Relaxed structures: P-3m1 ThCu2P2(0001) on F-43m GaAs(111)B

4 cells of ThCu2P2(0001) on 4 of GaAs(111)B, with [1-210] along [10-1]; the film is strained by −0.1% and −0.1% in the plane and +0.2% along its normal. The learned potential PET-MAD placed the film on the substrate, for up to three pairs of terminations. DFT then relaxed up to 6 Å on each side of the interface, with the rest of the substrate held and the rest of the film rigid, and the same atoms of each slab alone.

The interface (28 As, 32 Cu, 28 Ga, 32 P and 16 Th atoms), relaxed in r2SCAN+rVV10:
136
Lattice="7.9899 0 0 -3.9949 6.9194 0 0 0 60.48" pbc="T T F"
Ga 3.992 2.481 7.203
Ga -2.154 5.673 7.203
Ga 2.153 5.671 7.199
As -0.003 0.291 7.287
As -1.746 3.308 7.285
As 1.741 3.31 7.284
As 0 6.915 7.347
Ga 0.002 0.004 9.768
Ga -1.991 3.454 9.768
Ga 1.993 3.455 9.765
Ga 0.003 6.918 9.843
As 1.993 1.155 10.632
As 6.001 1.155 10.633
As 0.002 4.604 10.632
As 3.996 4.611 10.622
Ga 1.998 1.153 13.069
Ga 5.992 1.153 13.069
Ga 0 4.613 13.069
Ga 3.995 4.613 13.069
As 0 2.307 13.885
As 3.995 2.307 13.885
As -1.998 5.766 13.885
As 1.998 5.766 13.885
Ga 0 2.307 16.331
Ga 3.995 2.307 16.331
Ga -1.998 5.766 16.331
Ga 1.998 5.766 16.331
As 0 0 17.147
As 3.995 0 17.147
As -1.997 3.46 17.147
As 1.997 3.46 17.147
Ga 0 0 19.593
Ga 3.995 0 19.593
Ga -1.997 3.46 19.593
Ga 1.997 3.46 19.593
As 1.998 1.153 20.409
As 5.992 1.153 20.409
As 0 4.613 20.409
As 3.995 4.613 20.409
Ga 1.998 1.153 22.855
Ga 5.992 1.153 22.855
Ga 0 4.613 22.855
Ga 3.995 4.613 22.855
As 1.997 5.768 23.541
As 0.004 2.305 23.708
As 3.99 2.305 23.703
As -1.999 5.774 23.707
Ga 1.991 5.771 25.907
Ga -0.085 2.364 26.185
Ga 4.055 2.359 26.179
Ga -2.005 5.697 26.182
As 4.012 0.001 26.962
As 7.954 0 26.962
As 1.988 3.499 26.964
As 5.977 3.474 27.117
Ga 1.992 5.794 28.554
Cu 0.01 0.034 29.438
Cu 3.968 0.031 29.438
Cu 1.988 3.468 29.434
Cu -2.009 3.482 29.508
P 1.99 1.177 30.03
P 5.983 1.189 30.131
P -0.024 4.628 30.131
P 4 4.628 30.132
Th 0.004 2.32 31.827
Th 3.975 2.32 31.83
Th -2.006 5.801 31.83
Th 1.989 5.785 31.891
P -0.004 0.009 33.602
P 3.982 0.011 33.6
P 1.99 3.46 33.6
P 5.982 3.47 33.58
Cu 1.993 1.147 34.203
Cu 5.99 1.158 34.201
Cu -0.01 4.601 34.201
Cu 3.997 4.602 34.2
Cu -0.05 0.298 35.944
Cu 3.945 0.298 35.944
Cu -2.048 3.757 35.944
Cu 1.947 3.757 35.944
P 1.947 1.451 36.561
P 5.942 1.451 36.561
P -0.05 4.911 36.561
P 3.945 4.911 36.561
Th -0.05 2.604 38.307
Th 3.945 2.604 38.307
Th -2.048 6.064 38.307
Th 1.947 6.064 38.307
P -0.05 0.298 40.052
P 3.945 0.298 40.052
P -2.048 3.757 40.052
P 1.947 3.757 40.052
Cu 1.947 1.451 40.669
Cu 5.942 1.451 40.669
Cu -0.05 4.911 40.669
Cu 3.945 4.911 40.669
Cu -0.05 0.298 42.431
Cu 3.945 0.298 42.431
Cu -2.048 3.757 42.431
Cu 1.947 3.757 42.431
P 1.947 1.451 43.048
P 5.942 1.451 43.048
P -0.05 4.911 43.048
P 3.945 4.911 43.048
Th -0.05 2.604 44.793
Th 3.945 2.604 44.793
Th -2.048 6.064 44.793
Th 1.947 6.064 44.793
P -0.05 0.298 46.538
P 3.945 0.298 46.538
P -2.048 3.757 46.538
P 1.947 3.757 46.538
Cu 1.947 1.451 47.155
Cu 5.942 1.451 47.155
Cu -0.05 4.911 47.155
Cu 3.945 4.911 47.155
Cu -0.05 0.298 48.917
Cu 3.945 0.298 48.917
Cu -2.048 3.757 48.917
Cu 1.947 3.757 48.917
P 1.946 1.45 49.554
P 5.941 1.45 49.554
P -0.051 4.909 49.554
P 3.944 4.909 49.554
Th -0.052 2.6 51.283
Th 3.943 2.6 51.283
Th -2.05 6.06 51.283
Th 1.945 6.06 51.283
P -0.052 0.294 53.072
P 3.943 0.294 53.072
P -2.049 3.753 53.072
P 1.946 3.753 53.072
Cu 1.947 1.447 53.292
Cu 5.942 1.447 53.292
Cu -0.051 4.907 53.292
Cu 3.944 4.907 53.292

The strained slab of P-3m1 ThCu2P2(0001) alone (32 Cu, 32 P and 16 Th atoms), relaxed in r2SCAN+rVV10:
80
Lattice="7.9899 0 0 -3.9949 6.9194 0 0 0 38.4" pbc="T T F"
Cu 3.988 0.002 7.423
Cu 7.983 0.002 7.423
Cu 1.99 3.462 7.423
Cu 5.985 3.462 7.423
P 1.992 1.152 7.693
P 5.987 1.152 7.693
P -0.005 4.612 7.693
P 3.99 4.612 7.693
Th -0.007 2.308 9.484
Th 3.988 2.308 9.484
Th -2.005 5.767 9.484
Th 1.99 5.767 9.484
P 0.005 0.008 11.236
P 4 0.008 11.236
P -1.992 3.467 11.236
P 2.003 3.467 11.236
Cu 2.013 1.166 11.834
Cu 6.008 1.167 11.834
Cu 0.016 4.626 11.834
Cu 4.01 4.626 11.834
Cu 1.747 3.317 13.586
Cu 5.742 3.317 13.586
Cu -0.25 6.777 13.586
Cu 3.744 6.777 13.586
P 1.747 1.01 14.203
P 5.742 1.01 14.203
P -0.25 4.47 14.203
P 3.744 4.47 14.203
Th -0.251 2.164 15.948
Th 3.744 2.164 15.948
Th -2.248 5.623 15.948
Th 1.747 5.623 15.948
P 1.747 3.317 17.693
P 5.742 3.317 17.693
P -0.25 6.777 17.693
P 3.744 6.777 17.693
Cu 1.747 1.01 18.31
Cu 5.742 1.01 18.31
Cu -0.25 4.47 18.31
Cu 3.744 4.47 18.31
Cu 1.747 3.317 20.072
Cu 5.742 3.317 20.072
Cu -0.25 6.777 20.072
Cu 3.744 6.777 20.072
P 1.747 1.01 20.689
P 5.742 1.01 20.689
P -0.25 4.47 20.689
P 3.744 4.47 20.689
Th -0.251 2.164 22.434
Th 3.744 2.164 22.434
Th -2.248 5.623 22.434
Th 1.747 5.623 22.434
P 1.747 3.317 24.18
P 5.742 3.317 24.18
P -0.25 6.777 24.18
P 3.744 6.777 24.18
Cu 1.747 1.01 24.797
Cu 5.742 1.01 24.797
Cu -0.25 4.47 24.797
Cu 3.744 4.47 24.797
Cu 1.747 3.317 26.558
Cu 5.742 3.317 26.558
Cu -0.25 6.777 26.558
Cu 3.744 6.777 26.558
P 1.746 1.009 27.195
P 5.741 1.009 27.195
P -0.251 4.469 27.195
P 3.744 4.469 27.195
Th -0.252 2.16 28.925
Th 3.743 2.16 28.925
Th -2.25 5.619 28.925
Th 1.745 5.619 28.925
P 1.745 3.313 30.714
P 5.74 3.313 30.714
P -0.252 6.773 30.714
P 3.743 6.773 30.714
Cu 1.747 1.006 30.934
Cu 5.741 1.006 30.934
Cu -0.251 4.466 30.934
Cu 3.744 4.466 30.934

The interface (28 As, 32 Cu, 28 Ga, 32 P and 16 Th atoms), relaxed in r2SCAN+rVV10:
136
Lattice="7.9899 0 0 -3.9949 6.9194 0 0 0 64" pbc="T T F"
As -2.003 5.761 7.765
Ga -2.003 3.704 9.323
Ga -3.782 6.794 9.331
Ga -0.223 6.79 9.333
As 5.984 1.148 9.852
Ga 1.994 3.463 10.206
As 1.994 1.129 10.471
As -0.03 4.619 10.471
As 4.017 4.624 10.475
Ga 5.992 1.155 12.569
Ga 1.997 1.166 12.893
Ga 0.011 4.606 12.893
Ga 3.985 4.607 12.896
As 0 2.307 13.627
As 3.995 2.307 13.627
As -1.998 5.766 13.627
As 1.998 5.766 13.627
Ga 0 2.307 16.073
Ga 3.995 2.307 16.073
Ga -1.998 5.766 16.073
Ga 1.998 5.766 16.073
As 0 0 16.889
As 3.995 0 16.889
As -1.997 3.46 16.889
As 1.997 3.46 16.889
Ga 0 0 19.335
Ga 3.995 0 19.335
Ga -1.997 3.46 19.335
Ga 1.997 3.46 19.335
As 1.998 1.153 20.151
As 5.992 1.153 20.151
As 0 4.613 20.151
As 3.995 4.613 20.151
Ga 1.998 1.153 22.597
Ga 5.992 1.153 22.597
Ga 0 4.613 22.597
Ga 3.995 4.613 22.597
As 0 2.307 23.413
As 3.995 2.307 23.413
As -1.998 5.766 23.413
As 1.998 5.766 23.413
Ga -0.009 2.296 25.862
Ga 3.988 2.311 25.867
Ga -2.013 5.775 25.863
Ga 2.002 5.779 25.862
As 7.985 0.003 26.662
As -1.991 3.47 26.688
As 1.974 3.474 26.68
As -0.006 6.909 26.688
Ga 7.987 0.002 29.091
Ga 3.988 0.376 29.099
Ga 2.335 3.265 29.08
Ga 5.663 3.278 29.099
As 1.928 1.131 30.101
As 6.054 1.118 30.104
As 3.98 4.685 30.101
Cu 1.991 1.171 32.506
Cu 5.966 1.17 32.51
Cu 3.978 4.612 32.506
Cu -0.021 4.626 32.694
P -0.013 2.322 33.029
P 3.982 2.315 33.034
P -2.006 5.772 33.016
P 1.978 5.771 33.029
Th 7.974 0.01 34.742
Th 3.979 0.025 34.768
Th 1.994 3.462 34.764
Th 5.963 3.462 34.768
P 1.974 1.163 36.549
P 5.98 1.162 36.548
P -0.019 4.625 36.548
P 3.976 4.63 36.549
Cu -0.018 2.317 37.139
Cu 3.977 2.316 37.143
Cu -2.016 5.777 37.138
Cu 1.978 5.776 37.139
Cu 1.981 1.18 38.904
Cu 5.976 1.18 38.904
Cu -0.017 4.639 38.904
Cu 3.978 4.639 38.904
P -0.017 2.333 39.521
P 3.978 2.333 39.521
P -2.014 5.793 39.521
P 1.981 5.793 39.521
Th 3.978 0.026 41.267
Th 7.973 0.026 41.267
Th 1.981 3.486 41.267
Th 5.976 3.486 41.267
P 1.981 1.18 43.012
P 5.976 1.18 43.012
P -0.017 4.639 43.012
P 3.978 4.639 43.012
Cu -0.017 2.333 43.629
Cu 3.978 2.333 43.629
Cu -2.014 5.793 43.629
Cu 1.981 5.793 43.629
Cu 1.981 1.18 45.391
Cu 5.976 1.18 45.391
Cu -0.017 4.639 45.391
Cu 3.978 4.639 45.391
P -0.017 2.333 46.008
P 3.978 2.333 46.008
P -2.014 5.793 46.008
P 1.981 5.793 46.008
Th 3.978 0.026 47.753
Th 7.973 0.026 47.753
Th 1.981 3.486 47.753
Th 5.976 3.486 47.753
P 1.981 1.18 49.498
P 5.976 1.18 49.498
P -0.017 4.639 49.498
P 3.978 4.639 49.498
Cu -0.017 2.333 50.115
Cu 3.978 2.333 50.115
Cu -2.014 5.793 50.115
Cu 1.981 5.793 50.115
Cu 1.981 1.18 51.877
Cu 5.976 1.18 51.877
Cu -0.017 4.639 51.877
Cu 3.978 4.639 51.877
P -0.017 2.331 52.514
P 3.977 2.331 52.514
P -2.015 5.791 52.514
P 1.98 5.791 52.514
Th 3.976 0.022 54.243
Th 7.971 0.022 54.243
Th 1.979 3.482 54.243
Th 5.974 3.482 54.243
P 1.979 1.175 56.032
P 5.974 1.175 56.032
P -0.018 4.635 56.032
P 3.977 4.635 56.032
Cu -0.017 2.329 56.252
Cu 3.978 2.329 56.252
Cu -2.015 5.788 56.252
Cu 1.98 5.788 56.252
